Relaxed structures from a DFT study of CH4 adsorbed on amorphous HfO2 with 6.7 OH per nm²

They can include metastable forms and reference structures, such as a clean host or a free molecule. Learned potentials proposed many of the starting structures, and made any amorphous part.

A slab (CH18Hf28O63), relaxed in r2SCAN+rVV10 with the first 49 atoms held:
110
Lattice="11.0452 0 0 -0.3012 10.8186 0 0 0 30" pbc="T T F"
H 3.936 6.808 5
O 4.146 7.473 5.655
H 0.503 1.544 6.021
H 2.618 3.776 6.006
O 1.034 0.885 6.479
O 1.971 3.436 6.627
H 6.892 8.544 6.691
O 1.544 9.102 6.869
O 9.528 8.735 7.066
Hf 3.057 7.979 7.209
H 4.377 10.627 7.22
O 2.018 6.307 7.3
O 4.565 9.685 7.311
O 6.901 8.257 7.61
Hf -0.088 9.996 7.559
O 10.165 4.413 7.75
Hf 2.333 1.742 7.914
O 4.261 1.958 7.916
Hf 1.026 4.792 7.981
H 6.879 6.044 7.958
O 9.872 0.572 8.287
O 6.962 5.309 8.578
O 7.571 2.533 8.751
Hf 8.725 8.243 8.782
O 1.72 0.124 8.932
Hf 5.617 9.168 9.042
O 1.548 3.061 9.13
Hf 8.717 4.309 9.109
O 3.958 7.954 9.117
Hf 5.618 2.347 9.356
O 9.403 6.454 9.389
O 10.53 9.066 9.431
O 5.564 0.263 9.567
Hf 8.797 1.012 9.78
O 7.66 9.826 9.836
O 0.983 5.385 9.872
O 5.046 4.194 9.951
O 6.887 7.56 9.973
O 9.74 2.813 10.215
Hf 6.206 5.764 10.69
O 1.466 8.172 10.661
Hf 0.733 10.249 10.7
Hf -0.152 6.857 10.828
Hf 0.517 3.438 10.92
O 7.726 4.499 10.956
O 4.279 2.079 11.061
O 6.846 1.814 11.203
Hf 3.387 7.977 11.179
O 5.192 9.052 11.168
O 9.965 0.161 11.256
O 0.984 1.479 11.339
O 4.173 6.113 11.328
Hf 5.155 0.3 11.635
O 10.297 5.038 11.595
O 2.799 10.177 11.55
Hf 7.383 8.697 11.747
Hf 4.026 4.005 11.765
O 9.406 8.091 11.791
O 2.089 3.871 12.162
O 6.734 6.884 12.468
O 6.689 10.459 12.494
Hf 7.482 3.126 12.606
O 5.772 4.242 12.608
O 0.453 9.903 12.728
O 0.391 6.87 12.918
Hf 10.791 1.062 12.986
O 8.859 1.72 13.238
O -0.071 3.153 13.23
O 3.019 8.109 13.242
O 4.432 0.156 13.532
Hf 10.226 5.151 13.581
O 8.283 4.693 13.807
Hf 10.158 8.593 13.751
O 7.942 8.763 13.836
Hf 2.249 10.085 13.761
H 5.798 4.864 13.925
O 3.203 5.198 14.016
Hf 7.918 0.134 14.144
O 1.571 1.225 14.074
O 6.57 1.869 14.099
Hf 1.862 3.327 14.164
O 3.903 2.858 14.309
Hf 7.419 6.694 14.378
Hf 1.931 6.801 14.375
O 9.632 10.519 14.388
O 9.46 6.836 14.619
O 0.748 5.048 14.82
O 5.882 5.307 14.844
O 0.995 8.619 14.86
Hf 4.934 1.325 15.089
O 3.119 10.677 15.709
O 6.245 10.697 15.71
H 8.866 2.924 15.778
Hf 4.189 4.671 15.804
O 6.637 7.645 15.955
H 6.149 9.766 15.992
H 10.306 1.965 16.232
O 2.351 3.586 16.249
O 2.961 6.456 16.168
H 6.049 7.141 16.538
H 2.518 10.728 16.458
C 9.355 2.37 16.579
O 5.054 2.805 16.613
H 1.678 4.157 16.638
H 8.718 1.544 16.902
H 3.166 6.919 16.984
H 9.529 3.031 17.427
H 5.489 2.816 17.466
O 4.914 5.535 17.488
H 5.652 5.203 18.002

A slab (CH18Hf28O63), relaxed in r2SCAN+rVV10 with the first 49 atoms held:
110
Lattice="11.0452 0 0 -0.3012 10.8186 0 0 0 30" pbc="T T F"
H 3.936 6.808 5
O 4.146 7.473 5.655
H 0.503 1.544 6.021
H 2.618 3.776 6.006
O 1.034 0.885 6.479
O 1.971 3.436 6.627
H 6.892 8.544 6.691
O 1.544 9.102 6.869
O 9.528 8.735 7.066
Hf 3.057 7.979 7.209
H 4.377 10.627 7.22
O 2.018 6.307 7.3
O 4.565 9.685 7.311
O 6.901 8.257 7.61
Hf -0.088 9.996 7.559
O 10.165 4.413 7.75
Hf 2.333 1.742 7.914
O 4.261 1.958 7.916
Hf 1.026 4.792 7.981
H 6.879 6.044 7.958
O 9.872 0.572 8.287
O 6.962 5.309 8.578
O 7.571 2.533 8.751
Hf 8.725 8.243 8.782
O 1.72 0.124 8.932
Hf 5.617 9.168 9.042
O 1.548 3.061 9.13
Hf 8.717 4.309 9.109
O 3.958 7.954 9.117
Hf 5.618 2.347 9.356
O 9.403 6.454 9.389
O 10.53 9.066 9.431
O 5.564 0.263 9.567
Hf 8.797 1.012 9.78
O 7.66 9.826 9.836
O 0.983 5.385 9.872
O 5.046 4.194 9.951
O 6.887 7.56 9.973
O 9.74 2.813 10.215
Hf 6.206 5.764 10.69
O 1.466 8.172 10.661
Hf 0.733 10.249 10.7
Hf -0.152 6.857 10.828
Hf 0.517 3.438 10.92
O 7.726 4.499 10.956
O 4.279 2.079 11.061
O 6.846 1.814 11.203
Hf 3.387 7.977 11.179
O 5.192 9.052 11.168
O 9.964 0.161 11.257
O 0.983 1.479 11.339
O 4.173 6.113 11.328
Hf 5.155 0.3 11.635
O 10.298 5.037 11.595
O 2.798 10.177 11.55
Hf 7.383 8.698 11.746
Hf 4.025 4.005 11.765
O 9.407 8.09 11.791
O 2.089 3.87 12.163
O 6.733 6.886 12.467
O 6.689 10.459 12.494
Hf 7.482 3.127 12.606
O 5.772 4.241 12.607
O 0.452 9.903 12.728
O 0.391 6.869 12.918
Hf 10.791 1.063 12.987
O 8.86 1.72 13.24
O -0.072 3.153 13.232
O 3.019 8.108 13.242
O 4.432 0.155 13.532
Hf 10.225 5.15 13.581
O 8.281 4.697 13.801
Hf 10.158 8.593 13.752
O 7.944 8.764 13.836
Hf 2.249 10.084 13.76
H 5.799 4.864 13.924
O 3.203 5.198 14.016
Hf 7.918 0.135 14.144
O 1.573 1.224 14.072
O 6.569 1.87 14.097
Hf 1.862 3.326 14.166
O 3.903 2.858 14.309
Hf 7.42 6.694 14.377
Hf 1.931 6.8 14.375
O 9.633 10.519 14.391
O 9.46 6.836 14.62
O 0.747 5.048 14.823
O 5.883 5.306 14.843
O 0.995 8.619 14.86
Hf 4.933 1.324 15.088
O 3.118 10.678 15.71
O 6.247 10.701 15.711
Hf 4.191 4.672 15.803
H 8.353 2.734 15.99
O 6.638 7.644 15.955
H 6.152 9.773 15.998
O 2.961 6.456 16.169
H 9.733 1.617 16.258
O 2.354 3.587 16.25
H 9.939 3.369 16.462
H 6.051 7.141 16.538
H 2.516 10.731 16.457
C 9.245 2.537 16.585
O 5.06 2.806 16.611
H 1.685 4.159 16.642
H 3.168 6.92 16.983
H 5.496 2.816 17.463
O 4.916 5.536 17.487
H 8.979 2.444 17.637
H 5.656 5.205 17.999

A slab (CH18Hf28O63), relaxed in r2SCAN+rVV10 with the first 49 atoms held:
110
Lattice="11.0452 0 0 -0.3012 10.8186 0 0 0 30" pbc="T T F"
H 3.936 6.808 5
O 4.146 7.473 5.655
H 0.503 1.544 6.021
H 2.618 3.776 6.006
O 1.034 0.885 6.479
O 1.971 3.436 6.627
H 6.892 8.544 6.691
O 1.544 9.102 6.869
O 9.528 8.735 7.066
Hf 3.057 7.979 7.209
H 4.377 10.627 7.22
O 2.018 6.307 7.3
O 4.565 9.685 7.311
O 6.901 8.257 7.61
Hf -0.088 9.996 7.559
O 10.165 4.413 7.75
Hf 2.333 1.742 7.914
O 4.261 1.958 7.916
Hf 1.026 4.792 7.981
H 6.879 6.044 7.958
O 9.872 0.572 8.287
O 6.962 5.309 8.578
O 7.571 2.533 8.751
Hf 8.725 8.243 8.782
O 1.72 0.124 8.932
Hf 5.617 9.168 9.042
O 1.548 3.061 9.13
Hf 8.717 4.309 9.109
O 3.958 7.954 9.117
Hf 5.618 2.347 9.356
O 9.403 6.454 9.389
O 10.53 9.066 9.431
O 5.564 0.263 9.567
Hf 8.797 1.012 9.78
O 7.66 9.826 9.836
O 0.983 5.385 9.872
O 5.046 4.194 9.951
O 6.887 7.56 9.973
O 9.74 2.813 10.215
Hf 6.206 5.764 10.69
O 1.466 8.172 10.661
Hf 0.733 10.249 10.7
Hf -0.152 6.857 10.828
Hf 0.517 3.438 10.92
O 7.726 4.499 10.956
O 4.279 2.079 11.061
O 6.846 1.814 11.203
Hf 3.387 7.977 11.179
O 5.192 9.052 11.168
O 9.964 0.161 11.257
O 0.983 1.479 11.339
O 4.173 6.113 11.328
Hf 5.155 0.3 11.635
O 10.298 5.037 11.595
O 2.798 10.177 11.551
Hf 7.383 8.698 11.746
Hf 4.025 4.005 11.765
O 9.407 8.09 11.791
O 2.089 3.869 12.163
O 6.733 6.886 12.467
O 6.689 10.459 12.494
Hf 7.482 3.127 12.606
O 5.772 4.241 12.608
O 0.452 9.903 12.728
O 0.391 6.869 12.918
Hf 10.791 1.063 12.987
O 8.86 1.72 13.24
O -0.071 3.153 13.232
O 3.019 8.108 13.242
O 4.432 0.155 13.532
Hf 10.225 5.15 13.581
O 8.281 4.698 13.801
Hf 10.158 8.593 13.752
O 7.944 8.764 13.836
Hf 2.249 10.084 13.76
H 5.799 4.863 13.924
O 3.203 5.198 14.016
Hf 7.918 0.134 14.144
O 1.573 1.224 14.072
O 6.569 1.87 14.097
Hf 1.863 3.326 14.166
O 3.903 2.858 14.309
Hf 7.42 6.694 14.377
Hf 1.931 6.801 14.375
O 9.633 10.52 14.391
O 9.46 6.836 14.62
O 0.747 5.048 14.823
O 5.883 5.306 14.843
O 0.995 8.619 14.86
Hf 4.933 1.324 15.089
O 3.118 10.677 15.71
O 6.247 10.701 15.711
Hf 4.191 4.672 15.803
H 8.361 2.743 15.993
O 6.638 7.644 15.955
H 6.153 9.773 15.998
O 2.961 6.456 16.169
H 9.747 1.633 16.254
O 2.354 3.587 16.25
H 9.948 3.387 16.451
H 6.05 7.14 16.538
H 2.517 10.73 16.457
C 9.258 2.552 16.583
O 5.059 2.806 16.611
H 1.685 4.159 16.643
H 3.168 6.92 16.983
H 5.494 2.815 17.465
O 4.916 5.536 17.488
H 9.002 2.46 17.637
H 5.655 5.205 18

A slab (CH18Hf28O63), relaxed in r2SCAN+rVV10 with the first 49 atoms held:
110
Lattice="11.0452 0 0 -0.3012 10.8186 0 0 0 30" pbc="T T F"
H 3.936 6.808 5
O 4.146 7.473 5.655
H 0.503 1.544 6.021
H 2.618 3.776 6.006
O 1.034 0.885 6.479
O 1.971 3.436 6.627
H 6.892 8.544 6.691
O 1.544 9.102 6.869
O 9.528 8.735 7.066
Hf 3.057 7.979 7.209
H 4.377 10.627 7.22
O 2.018 6.307 7.3
O 4.565 9.685 7.311
O 6.901 8.257 7.61
Hf -0.088 9.996 7.559
O 10.165 4.413 7.75
Hf 2.333 1.742 7.914
O 4.261 1.958 7.916
Hf 1.026 4.792 7.981
H 6.879 6.044 7.958
O 9.872 0.572 8.287
O 6.962 5.309 8.578
O 7.571 2.533 8.751
Hf 8.725 8.243 8.782
O 1.72 0.124 8.932
Hf 5.617 9.168 9.042
O 1.548 3.061 9.13
Hf 8.717 4.309 9.109
O 3.958 7.954 9.117
Hf 5.618 2.347 9.356
O 9.403 6.454 9.389
O 10.53 9.066 9.431
O 5.564 0.263 9.567
Hf 8.797 1.012 9.78
O 7.66 9.826 9.836
O 0.983 5.385 9.872
O 5.046 4.194 9.951
O 6.887 7.56 9.973
O 9.74 2.813 10.215
Hf 6.206 5.764 10.69
O 1.466 8.172 10.661
Hf 0.733 10.249 10.7
Hf -0.152 6.857 10.828
Hf 0.517 3.438 10.92
O 7.726 4.499 10.956
O 4.279 2.079 11.061
O 6.846 1.814 11.203
Hf 3.387 7.977 11.179
O 5.192 9.052 11.168
O 9.965 0.161 11.255
O 0.984 1.479 11.339
O 4.173 6.113 11.328
Hf 5.155 0.3 11.635
O 10.297 5.038 11.595
O 2.799 10.177 11.55
Hf 7.383 8.698 11.747
Hf 4.025 4.005 11.765
O 9.406 8.091 11.791
O 2.089 3.871 12.162
O 6.734 6.885 12.468
O 6.689 10.459 12.494
Hf 7.482 3.126 12.606
O 5.772 4.242 12.608
O 0.453 9.903 12.728
O 0.391 6.87 12.918
Hf 10.791 1.062 12.986
O 8.859 1.719 13.237
O -0.072 3.154 13.229
O 3.019 8.109 13.242
O 4.431 0.156 13.531
Hf 10.226 5.151 13.581
O 8.283 4.693 13.807
Hf 10.158 8.593 13.751
O 7.942 8.763 13.837
Hf 2.249 10.084 13.76
H 5.798 4.865 13.925
O 3.203 5.198 14.016
Hf 7.918 0.135 14.145
O 1.571 1.225 14.074
O 6.57 1.869 14.098
Hf 1.862 3.327 14.165
O 3.903 2.858 14.308
Hf 7.419 6.694 14.378
Hf 1.931 6.801 14.375
O 9.632 10.518 14.387
O 9.459 6.836 14.619
O 0.748 5.048 14.82
O 5.882 5.307 14.844
O 0.994 8.619 14.86
Hf 4.934 1.325 15.088
O 3.119 10.676 15.709
O 6.244 10.695 15.71
H 8.849 2.92 15.773
Hf 4.189 4.671 15.804
O 6.636 7.646 15.955
H 6.147 9.764 15.99
O 2.351 3.586 16.249
O 2.959 6.456 16.169
H 10.249 1.914 16.252
H 6.047 7.142 16.537
H 2.519 10.725 16.458
C 9.307 2.351 16.583
O 5.054 2.805 16.613
H 1.679 4.157 16.638
H 8.634 1.55 16.896
H 3.165 6.917 16.985
H 9.489 3.008 17.432
H 5.491 2.816 17.465
O 4.912 5.535 17.489
H 5.651 5.205 18.003
